Relaxed structures from a DFT study of these cases:
- aniline adsorbed on TiN(111), with a full layer of F in the places of the next N
- the reaction F* + aniline → NHPh* + HF on TiN(111), with a full layer of F in the places of the next N

They can include metastable forms and reference structures, such as a clean host or a free molecule. Learned potentials proposed many of the starting structures, and made any amorphous part.

A slab (C6F12H7N37O12Ti48), relaxed in r2SCAN+rVV10 with the first 48 atoms held:
122
Lattice="10.3475 0 0 -5.1737 8.9612 0 0 0 30" pbc="T T F"
O 1.725 0 6
O 6.898 0 6
O -0.862 1.494 6
O 4.312 1.494 6
O 1.725 2.987 6
O 6.898 2.987 6
O -0.862 4.481 6
O 4.312 4.481 6
O -3.449 5.974 6
O 1.725 5.974 6
O -0.862 7.468 6
O 4.312 7.468 6
Ti 3.449 0 6.95
Ti 8.623 0 6.95
Ti 0.862 1.494 6.95
Ti 6.036 1.494 6.95
Ti -1.725 2.987 6.95
Ti 3.449 2.987 6.95
Ti 0.862 4.481 6.95
Ti 6.036 4.481 6.95
Ti -1.725 5.974 6.95
Ti 3.449 5.974 6.95
Ti -4.312 7.468 6.95
Ti 0.862 7.468 6.95
N 0 0 8.17
N 5.174 0 8.17
N 2.587 1.494 8.17
N 7.761 1.494 8.17
N 0 2.987 8.17
N 5.174 2.987 8.17
N -2.587 4.481 8.17
N 2.587 4.481 8.17
N 0 5.974 8.17
N 5.174 5.974 8.17
N -2.587 7.468 8.17
N 2.587 7.468 8.17
Ti 1.725 0 9.389
Ti 6.898 0 9.389
Ti -0.862 1.494 9.389
Ti 4.312 1.494 9.389
Ti 1.725 2.987 9.389
Ti 6.898 2.987 9.389
Ti -0.862 4.481 9.389
Ti 4.312 4.481 9.389
Ti -3.449 5.974 9.389
Ti 1.725 5.974 9.389
Ti -0.862 7.468 9.389
Ti 4.312 7.468 9.389
N 3.449 0.001 10.62
N 0.864 1.493 10.619
N 6.036 1.493 10.625
N -1.726 2.988 10.619
N 3.449 2.985 10.618
N 0.863 4.482 10.624
N 6.037 4.48 10.619
N -1.725 5.973 10.619
N 3.448 5.976 10.62
N -4.311 7.468 10.624
N 0.864 7.467 10.621
N 3.448 8.959 10.619
Ti -0.004 0.006 11.87
Ti 2.588 1.495 11.866
Ti 7.769 1.494 11.868
Ti -0.003 2.983 11.869
Ti 5.17 2.993 11.869
Ti -2.586 4.482 11.868
Ti 2.595 4.481 11.87
Ti -0.004 5.981 11.87
Ti 5.171 5.97 11.867
Ti -2.579 7.467 11.869
Ti 2.589 7.469 11.872
Ti -0.003 8.957 11.872
N 1.725 0.004 13.091
N 4.305 1.492 13.087
N 9.485 1.492 13.056
N 1.729 2.984 13.083
N 6.902 2.989 13.09
N -0.869 4.482 13.086
N 4.311 4.477 13.056
N 1.728 5.979 13.095
N 6.901 5.967 13.084
N -0.864 7.465 13.058
N 4.304 7.468 13.088
N 1.728 8.955 13.088
Ti 8.633 0.023 14.171
Ti 0.835 1.501 14.163
Ti 6.033 1.486 14.167
Ti -1.707 2.963 14.167
Ti 3.46 3.003 14.166
Ti 0.858 4.475 14.166
Ti 6.008 4.479 14.163
Ti 3.468 5.946 14.172
Ti -1.715 5.993 14.166
Ti 0.829 7.469 14.174
Ti 6.032 7.459 14.163
Ti -1.71 8.936 14.167
F 2.59 7.466 15.345
F 0.02 0.004 15.425
F 5.167 0.015 15.434
F 2.584 1.49 15.392
F 7.752 1.509 15.425
F 0.005 2.993 15.44
F 5.179 2.983 15.43
F 2.578 4.469 15.424
F 7.757 4.481 15.391
F -0.005 5.961 15.426
F 5.193 5.97 15.436
F -2.598 7.469 15.439
H 5.974 6.631 17.838
H -4.372 8.305 17.833
H 9.146 0.653 18.138
H 3.97 5.325 18.148
C 4.145 7.47 18.139
C 3.43 8.674 18.147
H 6.685 0.653 18.176
H 1.509 5.329 18.185
C 2.042 6.273 18.178
C 3.429 6.266 18.152
H 0.253 7.473 18.208
C 1.336 7.472 18.188
N 5.531 7.469 18.177
C 2.044 8.669 18.172

A slab (C6F12H7N37O12Ti48), relaxed in r2SCAN+rVV10 with the first 48 atoms held:
122
Lattice="10.3475 0 0 -5.1737 8.9612 0 0 0 30" pbc="T T F"
O 1.725 0 6
O 6.898 0 6
O -0.862 1.494 6
O 4.312 1.494 6
O 1.725 2.987 6
O 6.898 2.987 6
O -0.862 4.481 6
O 4.312 4.481 6
O -3.449 5.974 6
O 1.725 5.974 6
O -0.862 7.468 6
O 4.312 7.468 6
Ti 3.449 0 6.95
Ti 8.623 0 6.95
Ti 0.862 1.494 6.95
Ti 6.036 1.494 6.95
Ti -1.725 2.987 6.95
Ti 3.449 2.987 6.95
Ti 0.862 4.481 6.95
Ti 6.036 4.481 6.95
Ti -1.725 5.974 6.95
Ti 3.449 5.974 6.95
Ti -4.312 7.468 6.95
Ti 0.862 7.468 6.95
N 0 0 8.17
N 5.174 0 8.17
N 2.587 1.494 8.17
N 7.761 1.494 8.17
N 0 2.987 8.17
N 5.174 2.987 8.17
N -2.587 4.481 8.17
N 2.587 4.481 8.17
N 0 5.974 8.17
N 5.174 5.974 8.17
N -2.587 7.468 8.17
N 2.587 7.468 8.17
Ti 1.725 0 9.389
Ti 6.898 0 9.389
Ti -0.862 1.494 9.389
Ti 4.312 1.494 9.389
Ti 1.725 2.987 9.389
Ti 6.898 2.987 9.389
Ti -0.862 4.481 9.389
Ti 4.312 4.481 9.389
Ti -3.449 5.974 9.389
Ti 1.725 5.974 9.389
Ti -0.862 7.468 9.389
Ti 4.312 7.468 9.389
N 3.45 -0.001 10.62
N 8.623 0.001 10.622
N 0.861 1.494 10.621
N 6.035 1.493 10.618
N -1.723 2.986 10.621
N 3.449 2.987 10.622
N 0.861 4.479 10.618
N 6.035 4.48 10.62
N -1.725 5.974 10.622
N 3.449 5.973 10.62
N -4.312 7.467 10.618
N 0.861 7.468 10.62
Ti 5.175 0.004 11.867
Ti 2.586 1.492 11.87
Ti 7.757 1.496 11.868
Ti 0.002 2.99 11.874
Ti 5.178 2.986 11.87
Ti -2.587 4.48 11.867
Ti 2.584 4.483 11.868
Ti 0.003 5.972 11.868
Ti 5.176 5.977 11.866
Ti -2.591 7.471 11.87
Ti 2.587 7.467 11.87
Ti -5.17 8.96 11.868
N 6.896 0.002 13.082
N -0.862 1.495 13.089
N 4.313 1.49 13.083
N 1.721 2.987 13.085
N 6.895 2.984 13.069
N -0.86 4.477 13.085
N 4.311 4.482 13.083
N 1.724 5.973 13.069
N 6.894 5.973 13.082
N -0.862 7.466 13.083
N 4.314 7.466 13.081
N -3.45 8.957 13.07
Ti 3.436 -0.001 14.163
Ti 0.873 1.477 14.169
Ti 6.039 1.499 14.167
Ti 3.446 2.982 14.165
Ti 8.601 2.99 14.172
Ti 0.868 4.489 14.169
Ti 6.043 4.466 14.165
Ti -1.732 5.964 14.165
Ti 3.436 5.976 14.16
Ti -4.31 7.473 14.167
Ti 0.87 7.46 14.159
Ti 3.446 8.955 14.169
F 2.601 1.49 15.424
F 7.754 1.486 15.421
F 0 2.988 15.361
F 5.168 2.989 15.426
F 2.605 4.485 15.424
F 7.75 4.492 15.43
F -0.007 5.992 15.419
F 5.168 5.971 15.408
F -2.583 7.465 15.423
F 2.584 7.464 15.438
F 0 8.956 15.409
F 5.171 8.952 15.422
H 0.931 6.311 17.85
H 2.382 5.479 17.852
H 9.159 0.932 18.218
H 1.295 0.958 18.196
C -0.65 1.872 18.201
C 0.741 1.89 18.19
C -1.338 3.081 18.187
C 1.436 3.09 18.168
H 2.521 3.092 18.163
H 7.925 3.088 18.192
C -0.654 4.287 18.164
C 0.747 4.309 18.157
H -1.2 5.225 18.155
N 1.436 5.512 18.197

A slab (C6F12H7N37O12Ti48), relaxed in r2SCAN+rVV10 with the first 48 atoms held:
122
Lattice="10.3475 0 0 -5.1737 8.9612 0 0 0 30" pbc="T T F"
O 1.725 0 6
O 6.898 0 6
O -0.862 1.494 6
O 4.312 1.494 6
O 1.725 2.987 6
O 6.898 2.987 6
O -0.862 4.481 6
O 4.312 4.481 6
O -3.449 5.974 6
O 1.725 5.974 6
O -0.862 7.468 6
O 4.312 7.468 6
Ti 3.449 0 6.95
Ti 8.623 0 6.95
Ti 0.862 1.494 6.95
Ti 6.036 1.494 6.95
Ti -1.725 2.987 6.95
Ti 3.449 2.987 6.95
Ti 0.862 4.481 6.95
Ti 6.036 4.481 6.95
Ti -1.725 5.974 6.95
Ti 3.449 5.974 6.95
Ti -4.312 7.468 6.95
Ti 0.862 7.468 6.95
N 0 0 8.17
N 5.174 0 8.17
N 2.587 1.494 8.17
N 7.761 1.494 8.17
N 0 2.987 8.17
N 5.174 2.987 8.17
N -2.587 4.481 8.17
N 2.587 4.481 8.17
N 0 5.974 8.17
N 5.174 5.974 8.17
N -2.587 7.468 8.17
N 2.587 7.468 8.17
Ti 1.725 0 9.389
Ti 6.898 0 9.389
Ti -0.862 1.494 9.389
Ti 4.312 1.494 9.389
Ti 1.725 2.987 9.389
Ti 6.898 2.987 9.389
Ti -0.862 4.481 9.389
Ti 4.312 4.481 9.389
Ti -3.449 5.974 9.389
Ti 1.725 5.974 9.389
Ti -0.862 7.468 9.389
Ti 4.312 7.468 9.389
N 3.45 0 10.619
N 8.623 0 10.623
N 0.862 1.494 10.619
N 6.036 1.493 10.618
N -1.724 2.986 10.619
N 3.449 2.988 10.623
N 0.862 4.48 10.618
N 6.035 4.482 10.621
N -1.725 5.974 10.622
N 3.451 5.973 10.62
N 0.861 7.468 10.62
N 6.035 7.466 10.619
Ti 0.005 0 11.867
Ti 5.175 0.003 11.866
Ti 2.586 1.491 11.871
Ti 7.758 1.498 11.871
Ti 0.001 2.99 11.866
Ti 5.179 2.987 11.868
Ti 2.585 4.486 11.868
Ti 7.76 4.478 11.868
Ti 0.004 5.973 11.871
Ti 5.174 5.977 11.874
Ti -2.589 7.472 11.867
Ti 2.587 7.465 11.868
N -0.861 1.495 13.087
N 4.315 1.491 13.08
N 1.722 2.989 13.083
N 6.898 2.983 13.066
N -0.861 4.476 13.08
N 4.313 4.483 13.092
N 1.722 5.972 13.066
N 6.893 5.974 13.086
N -0.863 7.47 13.087
N 4.314 7.463 13.083
N -3.449 8.96 13.064
N 1.72 8.96 13.083
Ti 3.432 0.004 14.161
Ti 0.873 1.478 14.161
Ti 6.039 1.503 14.166
Ti 3.448 2.98 14.168
Ti 8.605 2.989 14.164
Ti 0.865 4.49 14.165
Ti 6.049 4.459 14.172
Ti -1.728 5.964 14.165
Ti 3.426 5.978 14.172
Ti -4.306 7.482 14.168
Ti 0.872 7.451 14.165
Ti 3.446 8.951 14.165
F -0.007 0.019 15.426
F 2.586 1.493 15.44
F 7.765 1.49 15.423
F 0.002 2.982 15.402
F 5.169 2.977 15.424
F -2.572 4.479 15.429
F 2.58 4.472 15.419
F -0.005 5.976 15.427
F 5.176 5.976 15.355
F -2.569 7.47 15.42
F 2.578 7.48 15.429
F -0.004 8.959 15.404
H 0.962 0.325 17.849
H -2.762 8.451 17.854
H 4.002 3.913 18.211
H 6.485 3.931 18.192
C 4.543 4.851 18.195
C 5.934 4.865 18.186
H -2.63 6.062 18.16
H 2.774 6.072 18.188
C 3.858 6.062 18.184
C 6.632 6.063 18.165
C 4.546 7.266 18.163
C 5.946 7.284 18.155
H 4.002 8.205 18.156
N -3.709 8.485 18.196

A slab (C6F12H7N37O12Ti48), relaxed in r2SCAN+rVV10 with the first 48 atoms held:
122
Lattice="10.3475 0 0 -5.1737 8.9612 0 0 0 30" pbc="T T F"
O 1.725 0 6
O 6.898 0 6
O -0.862 1.494 6
O 4.312 1.494 6
O 1.725 2.987 6
O 6.898 2.987 6
O -0.862 4.481 6
O 4.312 4.481 6
O -3.449 5.974 6
O 1.725 5.974 6
O -0.862 7.468 6
O 4.312 7.468 6
Ti 3.449 0 6.95
Ti 8.623 0 6.95
Ti 0.862 1.494 6.95
Ti 6.036 1.494 6.95
Ti -1.725 2.987 6.95
Ti 3.449 2.987 6.95
Ti 0.862 4.481 6.95
Ti 6.036 4.481 6.95
Ti -1.725 5.974 6.95
Ti 3.449 5.974 6.95
Ti -4.312 7.468 6.95
Ti 0.862 7.468 6.95
N 0 0 8.17
N 5.174 0 8.17
N 2.587 1.494 8.17
N 7.761 1.494 8.17
N 0 2.987 8.17
N 5.174 2.987 8.17
N -2.587 4.481 8.17
N 2.587 4.481 8.17
N 0 5.974 8.17
N 5.174 5.974 8.17
N -2.587 7.468 8.17
N 2.587 7.468 8.17
Ti 1.725 0 9.389
Ti 6.898 0 9.389
Ti -0.862 1.494 9.389
Ti 4.312 1.494 9.389
Ti 1.725 2.987 9.389
Ti 6.898 2.987 9.389
Ti -0.862 4.481 9.389
Ti 4.312 4.481 9.389
Ti -3.449 5.974 9.389
Ti 1.725 5.974 9.389
Ti -0.862 7.468 9.389
Ti 4.312 7.468 9.389
N 3.449 -0.001 10.619
N 8.623 0 10.619
N 0.862 1.493 10.622
N 6.036 1.493 10.619
N -1.725 2.986 10.619
N 3.449 2.988 10.62
N 0.864 4.48 10.619
N 6.035 4.48 10.622
N -1.725 5.974 10.619
N 3.449 5.973 10.62
N -4.311 7.467 10.619
N 0.862 7.467 10.622
Ti 5.173 0.004 11.871
Ti 2.591 1.494 11.868
Ti 7.76 1.495 11.866
Ti -0.001 2.992 11.868
Ti 5.173 2.985 11.869
Ti -2.583 4.481 11.871
Ti 2.587 4.482 11.874
Ti -0.001 5.971 11.866
Ti 5.173 5.979 11.868
Ti -2.587 7.469 11.867
Ti 2.591 7.468 11.868
Ti 5.173 8.959 11.871
N 6.899 0.001 13.084
N 4.312 1.49 13.069
N 9.483 1.494 13.083
N 1.726 2.99 13.087
N 6.897 2.983 13.08
N -0.864 4.479 13.067
N 4.308 4.48 13.088
N -3.451 5.976 13.085
N 1.726 5.97 13.083
N -0.864 7.466 13.083
N 4.312 7.467 13.069
N -3.448 8.958 13.079
Ti 3.45 0.007 14.163
Ti 0.865 1.488 14.164
Ti 6.023 1.493 14.165
Ti -1.725 2.995 14.16
Ti 3.457 2.967 14.171
Ti 0.843 4.481 14.168
Ti 6.034 4.475 14.168
Ti -1.721 5.96 14.161
Ti 3.453 5.987 14.171
Ti 0.865 7.461 14.165
Ti 6.022 7.467 14.165
Ti 3.454 8.947 14.164
F 0.001 0.005 15.427
F 2.583 1.48 15.424
F 7.764 1.496 15.408
F -0.011 2.973 15.421
F 5.186 2.985 15.425
F -2.584 4.482 15.434
F 2.583 4.479 15.358
F -0.011 5.989 15.428
F 5.185 5.977 15.42
F -2.584 7.463 15.406
F 2.583 7.482 15.424
F 0.001 8.957 15.422
H -0.746 3.632 17.85
H -0.748 5.305 17.855
H 1.259 2.326 18.156
H 3.721 2.333 18.187
C 1.799 3.268 18.163
C 3.186 3.276 18.184
N -0.304 4.468 18.198
C 1.082 4.471 18.157
C 3.891 4.476 18.196
H 4.974 4.477 18.211
C 1.795 5.676 18.167
C 3.182 5.672 18.187
H 1.252 6.616 18.162
H 3.714 6.618 18.193

A slab (C6F12H7N37O12Ti48), relaxed in r2SCAN+rVV10 with the first 48 atoms held:
122
Lattice="10.3475 0 0 -5.1737 8.9612 0 0 0 30" pbc="T T F"
O 1.725 0 6
O 6.898 0 6
O -0.862 1.494 6
O 4.312 1.494 6
O 1.725 2.987 6
O 6.898 2.987 6
O -0.862 4.481 6
O 4.312 4.481 6
O -3.449 5.974 6
O 1.725 5.974 6
O -0.862 7.468 6
O 4.312 7.468 6
Ti 3.449 0 6.95
Ti 8.623 0 6.95
Ti 0.862 1.494 6.95
Ti 6.036 1.494 6.95
Ti -1.725 2.987 6.95
Ti 3.449 2.987 6.95
Ti 0.862 4.481 6.95
Ti 6.036 4.481 6.95
Ti -1.725 5.974 6.95
Ti 3.449 5.974 6.95
Ti -4.312 7.468 6.95
Ti 0.862 7.468 6.95
N 0 0 8.17
N 5.174 0 8.17
N 2.587 1.494 8.17
N 7.761 1.494 8.17
N 0 2.987 8.17
N 5.174 2.987 8.17
N -2.587 4.481 8.17
N 2.587 4.481 8.17
N 0 5.974 8.17
N 5.174 5.974 8.17
N -2.587 7.468 8.17
N 2.587 7.468 8.17
Ti 1.725 0 9.389
Ti 6.898 0 9.389
Ti -0.862 1.494 9.389
Ti 4.312 1.494 9.389
Ti 1.725 2.987 9.389
Ti 6.898 2.987 9.389
Ti -0.862 4.481 9.389
Ti 4.312 4.481 9.389
Ti -3.449 5.974 9.389
Ti 1.725 5.974 9.389
Ti -0.862 7.468 9.389
Ti 4.312 7.468 9.389
N 3.448 0 10.619
N 8.623 0 10.619
N 0.863 1.493 10.62
N 6.036 1.493 10.62
N -1.725 2.987 10.619
N 3.448 2.986 10.62
N 0.863 4.48 10.62
N 6.036 4.481 10.62
N -1.725 5.974 10.619
N 3.45 5.974 10.62
N -4.311 7.468 10.622
N 0.863 7.467 10.62
Ti 0 0.002 11.869
Ti 5.173 0 11.867
Ti 2.588 1.494 11.873
Ti 7.763 1.496 11.87
Ti -0.001 2.987 11.866
Ti 5.173 2.99 11.867
Ti -2.586 4.482 11.867
Ti 2.59 4.481 11.868
Ti 0 5.977 11.87
Ti 5.174 5.975 11.873
Ti -2.585 7.469 11.869
Ti 2.589 7.468 11.867
N 1.725 -0.001 13.087
N 4.309 1.493 13.079
N 9.481 1.493 13.076
N 1.726 2.985 13.082
N 6.897 2.986 13.08
N -0.862 4.477 13.075
N 4.312 4.482 13.077
N -3.449 5.976 13.085
N 1.726 5.972 13.08
N -0.862 7.464 13.075
N 4.313 7.468 13.081
N 1.722 8.96 13.079
Ti 0.85 1.493 14.166
Ti 6.029 1.491 14.163
Ti -1.723 2.985 14.163
Ti 3.454 2.989 14.167
Ti 0.858 4.476 14.163
Ti 6.031 4.477 14.164
Ti -1.721 5.969 14.161
Ti 3.45 5.971 14.164
Ti 0.858 7.464 14.163
Ti 6.033 7.468 14.178
Ti -1.718 8.952 14.166
Ti 3.448 8.958 14.161
F 10.326 0.014 15.413
F 2.585 1.491 15.371
F 7.758 1.494 15.419
F -0.008 2.996 15.422
F 5.184 2.989 15.423
F -2.587 4.482 15.421
F 2.583 4.489 15.418
F 0.003 5.973 15.425
F 5.169 5.964 15.426
F -2.566 7.455 15.409
F 2.587 7.469 15.421
F 0.014 8.957 15.422
N -4.065 7.926 18.006
C 1.809 0.156 18.121
C 3.209 0.161 18.142
H 0.048 1.393 18.114
C 1.133 1.382 18.144
H -1.428 8.179 18.109
H 4.991 1.34 18.197
C 3.906 1.359 18.189
C 1.841 2.574 18.19
C 3.232 2.576 18.213
H 1.297 3.512 18.2
H 3.781 3.509 18.24
H -3.579 7.098 18.311
H 5.321 7.95 18.305

A slab (C6F12H7N37O12Ti48), relaxed in r2SCAN+rVV10 with the first 48 atoms held:
122
Lattice="10.3475 0 0 -5.1737 8.9612 0 0 0 30" pbc="T T F"
O 1.725 0 6
O 6.898 0 6
O -0.862 1.494 6
O 4.312 1.494 6
O 1.725 2.987 6
O 6.898 2.987 6
O -0.862 4.481 6
O 4.312 4.481 6
O -3.449 5.974 6
O 1.725 5.974 6
O -0.862 7.468 6
O 4.312 7.468 6
Ti 3.449 0 6.95
Ti 8.623 0 6.95
Ti 0.862 1.494 6.95
Ti 6.036 1.494 6.95
Ti -1.725 2.987 6.95
Ti 3.449 2.987 6.95
Ti 0.862 4.481 6.95
Ti 6.036 4.481 6.95
Ti -1.725 5.974 6.95
Ti 3.449 5.974 6.95
Ti -4.312 7.468 6.95
Ti 0.862 7.468 6.95
N 0 0 8.17
N 5.174 0 8.17
N 2.587 1.494 8.17
N 7.761 1.494 8.17
N 0 2.987 8.17
N 5.174 2.987 8.17
N -2.587 4.481 8.17
N 2.587 4.481 8.17
N 0 5.974 8.17
N 5.174 5.974 8.17
N -2.587 7.468 8.17
N 2.587 7.468 8.17
Ti 1.725 0 9.389
Ti 6.898 0 9.389
Ti -0.862 1.494 9.389
Ti 4.312 1.494 9.389
Ti 1.725 2.987 9.389
Ti 6.898 2.987 9.389
Ti -0.862 4.481 9.389
Ti 4.312 4.481 9.389
Ti -3.449 5.974 9.389
Ti 1.725 5.974 9.389
Ti -0.862 7.468 9.389
Ti 4.312 7.468 9.389
N 8.622 0 10.619
N 0.863 1.493 10.622
N 6.036 1.493 10.619
N -1.725 2.986 10.619
N 3.449 2.987 10.62
N 0.862 4.48 10.619
N 6.036 4.481 10.622
N -1.725 5.975 10.621
N 3.449 5.973 10.619
N -4.31 7.467 10.619
N 0.861 7.467 10.622
N -1.725 8.96 10.62
Ti 5.173 0.004 11.869
Ti 2.591 1.494 11.869
Ti 7.761 1.495 11.868
Ti -0.001 2.991 11.87
Ti 5.174 2.985 11.87
Ti -2.583 4.481 11.868
Ti 2.587 4.483 11.867
Ti 0 5.972 11.869
Ti 5.173 5.978 11.868
Ti -2.586 7.469 11.872
Ti 2.59 7.468 11.87
Ti -5.173 8.959 11.868
N 6.896 0.001 13.084
N 4.312 1.494 13.07
N 9.483 1.492 13.082
N 1.725 2.988 13.084
N 6.9 2.984 13.079
N -0.862 4.476 13.071
N 4.31 4.482 13.082
N -3.448 5.977 13.087
N 1.723 5.971 13.08
N -0.866 7.467 13.087
N 4.309 7.466 13.068
N -3.447 8.957 13.083
Ti 3.453 0.011 14.17
Ti 0.862 1.486 14.165
Ti 6.024 1.494 14.165
Ti -1.724 2.991 14.164
Ti 3.454 2.976 14.164
Ti 0.851 4.481 14.166
Ti 6.037 4.474 14.164
Ti -1.716 5.956 14.17
Ti 3.448 5.98 14.161
Ti 0.86 7.461 14.168
Ti 6.017 7.468 14.167
Ti 3.453 8.949 14.161
F 5.186 0.003 15.419
F 10.336 0.013 15.429
F 2.583 1.508 15.421
F 7.761 1.488 15.41
F 0.002 2.982 15.422
F 5.175 2.993 15.428
F 2.589 4.485 15.411
F 7.757 4.469 15.421
F 0.011 5.972 15.425
F 5.165 5.961 15.42
F -2.592 7.466 15.357
F 2.592 7.469 15.434
H 4.446 6.583 17.866
H 4.415 8.256 17.859
H 1.224 0.639 18.156
H 3.686 0.679 18.168
H 6.473 5.311 18.158
H -1.412 5.357 18.168
C -3.349 6.261 18.159
C -1.963 6.292 18.168
N 4.876 7.429 18.204
C -4.086 7.453 18.153
C -1.277 7.502 18.172
H -0.194 7.522 18.179
C -3.392 8.669 18.157
C -2.005 8.687 18.168

A slab (C6F11H6N37O12Ti48), relaxed in r2SCAN+rVV10 with the first 48 atoms held:
120
Lattice="10.3475 0 0 -5.1737 8.9612 0 0 0 30" pbc="T T F"
O 1.725 0 6
O 6.898 0 6
O -0.862 1.494 6
O 4.312 1.494 6
O 1.725 2.987 6
O 6.898 2.987 6
O -0.862 4.481 6
O 4.312 4.481 6
O -3.449 5.974 6
O 1.725 5.974 6
O -0.862 7.468 6
O 4.312 7.468 6
Ti 3.449 0 6.95
Ti 8.623 0 6.95
Ti 0.862 1.494 6.95
Ti 6.036 1.494 6.95
Ti -1.725 2.987 6.95
Ti 3.449 2.987 6.95
Ti 0.862 4.481 6.95
Ti 6.036 4.481 6.95
Ti -1.725 5.974 6.95
Ti 3.449 5.974 6.95
Ti -4.312 7.468 6.95
Ti 0.862 7.468 6.95
N 0 0 8.17
N 5.174 0 8.17
N 2.587 1.494 8.17
N 7.761 1.494 8.17
N 0 2.987 8.17
N 5.174 2.987 8.17
N -2.587 4.481 8.17
N 2.587 4.481 8.17
N 0 5.974 8.17
N 5.174 5.974 8.17
N -2.587 7.468 8.17
N 2.587 7.468 8.17
Ti 1.725 0 9.389
Ti 6.898 0 9.389
Ti -0.862 1.494 9.389
Ti 4.312 1.494 9.389
Ti 1.725 2.987 9.389
Ti 6.898 2.987 9.389
Ti -0.862 4.481 9.389
Ti 4.312 4.481 9.389
Ti -3.449 5.974 9.389
Ti 1.725 5.974 9.389
Ti -0.862 7.468 9.389
Ti 4.312 7.468 9.389
N 8.622 0 10.623
N 0.856 1.495 10.624
N 6.024 1.493 10.617
N -1.721 2.987 10.619
N 3.451 2.99 10.629
N 0.869 4.468 10.615
N 6.037 4.48 10.621
N -1.726 5.976 10.624
N 3.446 5.972 10.619
N -4.305 7.477 10.614
N 0.861 7.47 10.621
N -1.721 8.957 10.622
Ti 2.585 1.488 11.82
Ti 7.746 1.501 11.826
Ti 0.016 5.958 11.823
Ti 5.181 5.992 11.823
Ti 5.171 0.002 11.884
Ti 0 2.992 11.885
Ti 5.178 2.988 11.887
Ti 2.587 4.487 11.884
Ti 7.762 4.476 11.881
Ti -2.586 7.466 11.884
Ti 2.585 7.463 11.884
Ti 5.17 8.955 11.881
N -3.451 8.945 13.049
N -0.836 1.493 13.104
N 4.317 1.486 13.089
N 1.719 2.995 13.099
N 6.895 2.986 13.053
N -0.863 4.471 13.066
N 4.31 4.476 13.101
N -3.45 5.98 13.076
N 1.726 5.969 13.056
N -0.878 7.492 13.11
N 4.308 7.466 13.067
N 1.715 8.958 13.072
Ti 8.601 0.004 14.159
Ti 0.962 1.449 14.208
Ti 6.081 1.505 14.164
Ti 3.413 2.892 14.229
Ti 8.585 2.973 14.161
Ti 0.834 4.535 14.162
Ti 6.054 4.485 14.153
Ti -1.697 5.955 14.154
Ti 3.45 5.988 14.153
Ti 0.859 7.428 14.158
Ti 6.01 7.456 14.16
Ti 3.341 0.132 14.258
F 7.776 1.487 15.444
F -0.004 2.993 15.391
F 5.216 3.016 15.393
F -2.579 4.487 15.426
F 2.571 4.518 15.397
F 5.168 5.963 15.417
F -2.603 7.419 15.382
F 2.583 7.471 15.423
F 0.029 8.951 15.358
F 5.141 8.955 15.415
F -0.016 5.99 15.461
N 2.695 1.554 15.795
H 1.811 2.033 16.038
C 3.288 1.466 17.126
H -1.823 8.281 17.195
H 3.318 3.599 17.383
C 3.58 0.238 17.713
C 3.551 2.641 17.831
C 4.16 0.191 18.975
C 4.122 2.586 19.095
H -0.787 8.189 19.416
H 4.326 3.507 19.626
C 4.438 1.36 19.669
H 4.89 1.318 20.652

A slab (C6F11H6N37O12Ti48), relaxed in r2SCAN+rVV10 with the first 48 atoms held:
120
Lattice="10.3475 0 0 -5.1737 8.9612 0 0 0 30" pbc="T T F"
O 1.725 0 6
O 6.898 0 6
O -0.862 1.494 6
O 4.312 1.494 6
O 1.725 2.987 6
O 6.898 2.987 6
O -0.862 4.481 6
O 4.312 4.481 6
O -3.449 5.974 6
O 1.725 5.974 6
O -0.862 7.468 6
O 4.312 7.468 6
Ti 3.449 0 6.95
Ti 8.623 0 6.95
Ti 0.862 1.494 6.95
Ti 6.036 1.494 6.95
Ti -1.725 2.987 6.95
Ti 3.449 2.987 6.95
Ti 0.862 4.481 6.95
Ti 6.036 4.481 6.95
Ti -1.725 5.974 6.95
Ti 3.449 5.974 6.95
Ti -4.312 7.468 6.95
Ti 0.862 7.468 6.95
N 0 0 8.17
N 5.174 0 8.17
N 2.587 1.494 8.17
N 7.761 1.494 8.17
N 0 2.987 8.17
N 5.174 2.987 8.17
N -2.587 4.481 8.17
N 2.587 4.481 8.17
N 0 5.974 8.17
N 5.174 5.974 8.17
N -2.587 7.468 8.17
N 2.587 7.468 8.17
Ti 1.725 0 9.389
Ti 6.898 0 9.389
Ti -0.862 1.494 9.389
Ti 4.312 1.494 9.389
Ti 1.725 2.987 9.389
Ti 6.898 2.987 9.389
Ti -0.862 4.481 9.389
Ti 4.312 4.481 9.389
Ti -3.449 5.974 9.389
Ti 1.725 5.974 9.389
Ti -0.862 7.468 9.389
Ti 4.312 7.468 9.389
N 8.622 -0.001 10.622
N 0.858 1.494 10.627
N 6.025 1.493 10.614
N -1.722 2.988 10.619
N 3.45 2.991 10.626
N 0.869 4.469 10.616
N 6.037 4.481 10.621
N -1.725 5.978 10.622
N 3.447 5.971 10.619
N -4.306 7.477 10.615
N 0.859 7.469 10.622
N -1.723 8.957 10.621
Ti 2.59 1.491 11.828
Ti 7.743 1.5 11.828
Ti 0.012 5.956 11.831
Ti 5.179 5.994 11.828
Ti 5.172 0.004 11.884
Ti -0.002 2.99 11.884
Ti 5.18 2.989 11.881
Ti -2.581 4.479 11.879
Ti 2.585 4.484 11.885
Ti -2.59 7.47 11.883
Ti 2.587 7.462 11.879
Ti 5.17 8.958 11.885
N -0.852 1.492 13.105
N 4.322 1.487 13.062
N 1.72 2.992 13.106
N 6.899 2.986 13.063
N -0.862 4.474 13.061
N 4.305 4.468 13.103
N -3.443 5.981 13.07
N 1.728 5.967 13.063
N -0.879 7.496 13.112
N 4.309 7.466 13.062
N -3.45 8.95 13.071
N 1.714 8.96 13.07
Ti 6.053 4.497 14.149
Ti 3.374 0.137 14.247
Ti 0.963 1.456 14.231
Ti 6.059 1.5 14.158
Ti 3.434 2.879 14.215
Ti 8.601 2.986 14.158
Ti 0.828 4.528 14.162
Ti -1.696 5.956 14.159
Ti 3.456 5.992 14.158
Ti 0.862 7.432 14.159
Ti 6.011 7.443 14.157
Ti 3.422 8.951 14.15
F 7.767 1.489 15.425
F -0.012 3.006 15.399
F 5.22 3.033 15.4
F -2.585 4.486 15.426
F 2.579 4.492 15.4
F 5.173 5.964 15.428
F -2.589 7.435 15.369
F 2.581 7.469 15.429
F 0.028 8.947 15.376
F 5.105 8.939 15.397
F -0.007 5.989 15.455
N 2.53 1.536 15.78
H 2.175 2.464 16.04
C 2.857 0.956 17.078
H -4.11 8.744 17.213
H 4.699 2.043 17.269
C 1.991 0.055 17.695
C 4.032 1.329 17.732
C -2.858 8.472 18.931
C 4.347 0.784 18.969
H -3.539 7.767 19.393
H 5.266 1.08 19.459
C -1.678 8.827 19.57
H -1.427 8.397 20.532
